Relaxed structures: V(110) on Y2SiO5(001) (X2 oxyorthosilicate structure)

The metal film is strained to fit the substrate, and the learned potential PET-MAD placed it. DFT then relaxed the substrate's upper half and the film's two nearest planes, with the rest of the film rigid.

The substrate's slab alone (40 O, 8 Si and 16 Y atoms), relaxed in r2SCAN+rVV10:
64
Lattice="-5.1204 -6.0694 0 10.7612 -6.0694 0 0 0 26.864" pbc="T T F"
O 1.814 -6.316 5.5
O 9.755 -6.316 5.5
Y 4.06 -7.128 5.669
Y 1.24 -1.059 5.669
O 4.985 -9.04 5.752
O 2.164 -2.97 5.752
O -3.149 -5.138 6.25
O 4.791 -5.138 6.25
Y 3.616 -10.495 6.514
O -0.164 -7.99 6.462
O 7.777 -7.99 6.462
Y 0.795 -4.426 6.514
Si 1.278 -7.388 6.63
Si 9.219 -7.388 6.63
O 2.528 -8.464 6.711
O -0.293 -2.395 6.711
Y 6.379 -9.077 7.683
Si -2.506 -5.522 7.696
Si 5.435 -5.522 7.696
Y 3.559 -3.008 7.683
O -2.897 -7.14 7.769
O 5.044 -7.14 7.769
O -0.93 -5.231 7.824
O 7.011 -5.231 7.824
O 1.5 -6.542 8.027
O 9.441 -6.542 8.027
O 4.325 -9.807 8.432
O 1.505 -3.737 8.432
O -3.4 -4.798 8.832
O 4.541 -4.798 8.832
Y 3.204 -7.774 9.018
Y 0.383 -1.705 9.018
Y 0.479 -5.25 9.632
Y 8.42 -5.25 9.632
O -0.974 -8.387 9.757
O 6.967 -8.387 9.757
O 2.138 -9.334 10.244
O -0.683 -3.265 10.244
O 2.153 -6.521 10.629
O 10.094 -6.521 10.629
O 4.574 -7.855 10.864
Si -1.777 -7.601 10.92
Si 6.163 -7.601 10.92
O -1.372 -5.986 10.855
O 6.569 -5.986 10.855
O 1.754 -1.785 10.864
Y -2.737 -4.023 10.982
Y 5.204 -4.023 10.982
Si 5.205 -11.775 12.038
O 3.961 -10.69 11.966
Si 2.385 -5.705 12.038
O 1.14 -4.621 11.966
Y 2.85 -8.681 12.167
O -4.109 -5.124 12.223
O 3.832 -5.124 12.223
Y 0.03 -2.611 12.167
O -1.059 -8.02 12.324
O 6.882 -8.02 12.324
O -1.325 -4.092 12.905
O 6.616 -4.092 12.905
Y -0.396 -6.001 12.951
Y 7.545 -6.001 12.951
O 1.839 -6.786 13.157
O 9.78 -6.786 13.157

The strained film alone (60 V atoms), relaxed in r2SCAN+rVV10:
60
Lattice="-5.1204 -6.0694 0 10.7612 -6.0694 0 0 0 26.864" pbc="T T F"
V 5.809 -11.375 15.567
V 3.316 -10.565 15.567
V 7.516 -9.352 15.567
V 5.023 -8.542 15.567
V 2.529 -7.733 15.567
V 9.223 -7.328 15.567
V 0.035 -6.924 15.567
V 6.729 -6.519 15.567
V -2.458 -6.115 15.567
V 4.236 -5.71 15.567
V 1.742 -4.901 15.567
V -0.751 -4.091 15.567
V 5.943 -3.687 15.567
V 3.449 -2.877 15.567
V 0.955 -2.068 15.567
V 5.415 -9.957 17.498
V 2.921 -9.147 17.498
V 0.428 -8.338 17.498
V 7.122 -7.933 17.498
V -2.066 -7.529 17.498
V 4.628 -7.124 17.498
V 2.134 -6.315 17.498
V 8.828 -5.91 17.498
V -0.359 -5.506 17.498
V 6.335 -5.101 17.498
V -2.853 -4.696 17.498
V 3.841 -4.292 17.498
V 1.348 -3.483 17.498
V -1.146 -2.673 17.498
V 0.561 -0.65 17.498
V 5.809 -11.371 19.544
V 3.316 -10.561 19.544
V 7.516 -9.347 19.544
V 5.022 -8.538 19.544
V 2.529 -7.729 19.544
V 9.223 -7.324 19.544
V 0.035 -6.92 19.544
V 6.729 -6.515 19.544
V -2.458 -6.11 19.544
V 4.236 -5.706 19.544
V 1.742 -4.897 19.544
V -0.752 -4.087 19.544
V 5.942 -3.683 19.544
V 3.449 -2.873 19.544
V 0.955 -2.064 19.544
V 5.416 -9.954 21.648
V 2.922 -9.145 21.648
V 0.428 -8.336 21.648
V 7.123 -7.931 21.648
V -2.065 -7.527 21.648
V 4.629 -7.122 21.648
V 2.135 -6.313 21.648
V 8.829 -5.908 21.648
V -0.358 -5.503 21.648
V 6.336 -5.099 21.648
V -2.852 -4.694 21.648
V 3.842 -4.29 21.648
V 1.349 -3.48 21.648
V -1.145 -2.671 21.648
V 0.562 -0.648 21.648
